Relaxed surfaces of Y5Si3 (I4/mcm)

Miller indices refer to the conventional cell with roughly a = 7.6 Å, c = 13.2 Å. A slab's termination, or an adsorbate's site, needn't be the most stable one. Unless it was free, the lattice is the bulk crystal's, which may come from another functional.

A (001) slab with SiY5 beyond the crystal's formula (10 Si and 20 Y atoms, net moment 6.1 μB), relaxed in r2SCAN:
30
Lattice="7.552 0 0 0 7.552 0 0 0 26.0485" pbc="T T F"
Y 2.456 1.32 7.674
Y 6.232 2.456 7.674
Y 1.32 5.096 7.674
Y 5.096 6.232 7.674
Si 4.706 0.93 9.589
Si 0.93 2.846 9.589
Si 6.622 4.706 9.589
Si 2.846 6.622 9.589
Y 0 0 9.698
Y 3.776 3.776 9.698
Y 2.496 1.28 11.587
Y 6.272 2.496 11.587
Y 1.28 5.056 11.587
Y 5.056 6.272 11.587
Si 0 0 13.024
Si 3.776 3.776 13.024
Y 5.056 1.28 14.461
Y 1.28 2.496 14.461
Y 6.272 5.056 14.461
Y 2.496 6.272 14.461
Y 0 0 16.35
Y 3.776 3.776 16.35
Si 2.846 0.93 16.46
Si 6.622 2.846 16.46
Si 0.93 4.706 16.46
Si 4.706 6.622 16.46
Y 5.096 1.32 18.374
Y 1.32 2.456 18.374
Y 6.232 5.096 18.374
Y 2.456 6.232 18.374

A (001) slab with SiY5 beyond the crystal's formula (22 Si and 40 Y atoms, net moment 6 μB), relaxed in r2SCAN:
62
Lattice="7.552 0 0 0 15.1041 0 0 0 28.9337" pbc="T T F"
Si 0.021 15.087 8.175
Y 2.436 1.256 9.058
Y 6.302 2.42 9.05
Y 1.318 5.139 9.116
Y 5.139 6.228 9.102
Y 2.484 8.859 9.118
Y 6.26 9.94 9.126
Y 1.301 12.654 9.059
Y 5.162 13.804 9.066
Si 4.732 0.935 11.026
Si 0.964 2.848 11.02
Y 3.796 3.758 11.044
Si 6.639 4.706 11.035
Si 2.882 6.6 11.038
Si 0.966 10.369 11.04
Si 6.632 12.228 11.029
Si 2.865 14.144 11.031
Si 4.735 8.459 11.051
Y 3.8 11.312 11.113
Y 0.024 15.097 11.085
Y 0.033 7.538 11.166
Y 2.523 1.273 13.015
Y 6.29 2.495 13.016
Y 1.313 5.036 13.021
Y 5.089 6.225 13.037
Y 2.541 8.797 13.045
Y 6.302 10.039 13.03
Y 1.305 12.592 13.014
Y 5.072 13.814 13.007
Si 0.015 0.023 14.458
Si 3.761 3.753 14.476
Si 0.014 7.566 14.473
Si 3.762 11.314 14.461
Y 5.038 1.281 15.918
Y 1.253 2.503 15.919
Y 6.256 5.066 15.927
Y 2.471 6.288 15.919
Y 5.026 8.842 15.904
Y 1.235 10.083 15.888
Y 6.239 12.655 15.896
Y 2.463 13.844 15.913
Y 3.752 3.783 17.848
Y 7.528 7.568 17.821
Y 3.743 11.342 17.768
Y 7.532 0.018 17.889
Si 2.812 0.929 17.913
Si 6.596 2.841 17.907
Si 0.911 4.736 17.902
Si 4.696 6.652 17.905
Si 2.81 8.511 17.894
Si 6.593 10.421 17.883
Si 0.894 12.28 17.896
Si 4.689 14.174 17.898
Y 5.068 8.94 19.808
Y 1.292 10.021 19.816
Y 6.189 12.652 19.831
Y 2.458 13.741 19.818
Y 5.026 1.356 19.884
Y 1.34 2.52 19.876
Y 6.166 5.076 19.867
Y 2.475 6.226 19.874
Si 3.755 3.793 20.758

A (001) slab (12 Si and 20 Y atoms, net moment 2.3 μB), relaxed in r2SCAN:
32
Lattice="7.552 0 0 0 7.552 0 0 0 28.9337" pbc="T T F"
Si 0 0 8.195
Y 5.145 1.294 9.061
Y 1.294 2.407 9.061
Y 6.259 5.145 9.061
Y 2.407 6.259 9.061
Si 2.857 0.934 11.044
Si 6.618 2.857 11.044
Y 3.776 3.776 11.041
Si 0.934 4.695 11.044
Si 4.695 6.618 11.044
Y 0 0 11.101
Y 5.056 1.302 13.017
Y 1.302 2.496 13.017
Y 6.25 5.056 13.017
Y 2.496 6.25 13.017
Si 0 0 14.457
Si 3.776 3.776 14.477
Y 2.474 1.28 15.917
Y 6.272 2.474 15.917
Y 1.28 5.078 15.917
Y 5.078 6.272 15.917
Y 3.776 3.776 17.833
Y 0 0 17.893
Si 4.71 0.919 17.89
Si 0.919 2.842 17.89
Si 6.633 4.71 17.89
Si 2.842 6.633 17.89
Y 2.482 1.369 19.873
Y 6.183 2.482 19.873
Y 1.369 5.07 19.873
Y 5.07 6.183 19.873
Si 3.776 3.776 20.739

A (001) slab with Si2 beyond the crystal's formula (26 Si and 40 Y atoms, net moment 0.5 μB), relaxed in r2SCAN:
66
Lattice="7.552 0 0 0 15.1041 0 0 0 28.9337" pbc="T T F"
Si 3.79 3.797 8.168
Si 3.765 11.306 8.175
Si 0.004 15.095 8.157
Y 5.153 1.366 9.014
Y 1.346 2.432 9.004
Y 6.192 12.683 9.028
Y 2.412 13.742 9.022
Y 6.164 5.099 9.05
Y 2.498 6.179 9.056
Y 5.028 8.917 9.071
Y 1.406 9.99 9.069
Y 0.004 0.002 11.03
Si 2.876 0.905 11.046
Si 0.911 4.7 11.033
Y 7.549 7.549 11.012
Si 6.639 10.395 11.018
Si 6.645 2.873 11.056
Y 3.782 3.76 11.067
Si 4.704 6.629 11.057
Si 2.841 8.464 11.066
Y 3.768 11.34 11.093
Si 0.909 12.227 11.051
Si 4.681 14.201 11.052
Y 5.076 1.285 13.031
Y 1.294 2.487 13.014
Y 6.274 5.081 13.017
Y 2.464 6.257 13.009
Y 5.085 8.834 13.01
Y 1.268 10.016 13.021
Y 6.27 12.617 13.018
Y 2.483 13.827 13.031
Si 3.783 3.783 14.456
Si 7.545 7.545 14.478
Si 3.77 11.334 14.461
Si 0.006 15.098 14.472
Y 2.508 1.312 15.912
Y 6.243 2.494 15.924
Y 1.312 5.071 15.924
Y 5.054 6.247 15.917
Y 2.482 8.841 15.92
Y 6.252 10.043 15.903
Y 1.293 12.606 15.903
Y 5.058 13.815 15.916
Y 0.008 15.092 17.841
Si 4.689 0.933 17.916
Si 0.935 2.864 17.868
Y 3.779 3.779 17.922
Si 6.624 4.699 17.877
Si 2.865 6.628 17.901
Y 7.546 7.568 17.866
Si 4.683 8.455 17.878
Si 0.9 10.423 17.888
Y 3.772 11.326 17.904
Si 6.648 12.231 17.881
Si 2.867 14.205 17.882
Y 2.37 1.338 19.865
Y 6.3 2.411 19.862
Y 1.278 5.149 19.877
Y 5.164 6.229 19.884
Y 2.43 8.896 19.93
Y 6.175 9.963 19.92
Y 1.364 12.69 19.912
Y 5.136 13.749 19.906
Si 0.011 0.022 20.759
Si 7.538 7.531 20.766
Si 3.772 11.338 20.776

A (001) slab with Si2Y8 beyond the crystal's formula (20 Si and 38 Y atoms, net moment 9.3 μB), relaxed in r2SCAN:
58
Lattice="7.552 0 0 0 15.1041 0 0 0 26.0485" pbc="T T F"
Y 1.35 4.945 7.633
Y 2.439 1.308 7.696
Y 6.342 2.295 7.691
Y 2.39 8.931 7.662
Y 6.252 10.178 7.677
Y 1.285 12.702 7.712
Y 5.118 13.794 7.727
Y 7.425 7.458 9.302
Y 3.883 3.867 9.456
Si 6.711 4.618 9.499
Si 2.8 6.654 9.514
Si 4.648 8.513 9.534
Si 4.723 0.931 9.63
Si 0.971 2.838 9.647
Si 0.901 10.39 9.592
Si 2.856 14.192 9.643
Y 3.753 11.316 9.661
Si 6.61 12.28 9.658
Y 0.031 0.001 9.861
Y 1.306 5.131 11.505
Y 2.429 8.782 11.535
Y 6.245 9.948 11.54
Y 2.58 1.34 11.615
Y 6.229 2.57 11.592
Y 5.059 6.3 11.553
Y 1.296 12.576 11.632
Y 5.035 13.796 11.631
Si 3.78 3.816 12.987
Si 3.768 11.311 12.996
Si 0.008 7.569 13.053
Si 7.548 15.064 13.062
Y 1.196 2.436 14.433
Y 6.293 5.084 14.417
Y 2.48 6.304 14.416
Y 5.099 1.206 14.457
Y 5.083 8.932 14.508
Y 1.347 10.098 14.514
Y 6.269 12.58 14.495
Y 2.47 13.749 14.544
Y 3.745 3.775 16.187
Si 2.805 0.938 16.401
Si 6.605 2.845 16.418
Si 0.92 4.688 16.405
Si 4.718 6.6 16.39
Y 0.023 7.564 16.388
Si 2.875 8.49 16.456
Si 6.68 10.367 16.515
Si 0.976 12.226 16.534
Si 4.617 14.262 16.55
Y 7.445 15.013 16.592
Y 3.903 11.422 16.747
Y 6.21 5.086 18.322
Y 2.491 6.178 18.336
Y 4.986 1.481 18.358
Y 1.337 2.468 18.353
Y 5.076 8.703 18.371
Y 1.386 9.949 18.387
Y 2.426 13.935 18.415

A (001) slab with Si2 beyond the crystal's formula (14 Si and 20 Y atoms), relaxed in r2SCAN:
34
Lattice="7.552 0 0 0 7.552 0 0 0 28.9337" pbc="T T F"
Si 0 0 8.157
Si 3.776 3.776 8.157
Y 5.142 1.366 9
Y 1.366 2.41 9
Y 6.186 5.142 9
Y 2.41 6.186 9
Y 0 0 11.027
Si 2.881 0.895 11.049
Si 6.657 2.881 11.049
Y 3.776 3.776 11.027
Si 0.895 4.671 11.049
Si 4.671 6.657 11.049
Y 5.073 1.297 13.024
Y 1.297 2.479 13.024
Y 6.255 5.073 13.024
Y 2.479 6.255 13.024
Si 0 0 14.467
Si 3.776 3.776 14.467
Y 2.479 1.297 15.909
Y 6.255 2.479 15.909
Y 1.297 5.073 15.909
Y 5.073 6.255 15.909
Y 0 0 17.907
Si 4.671 0.895 17.884
Si 0.895 2.881 17.884
Y 3.776 3.776 17.907
Si 6.657 4.671 17.884
Si 2.881 6.657 17.884
Y 2.41 1.366 19.934
Y 6.186 2.41 19.934
Y 1.366 5.142 19.934
Y 5.142 6.186 19.934
Si 0 0 20.777
Si 3.776 3.776 20.777
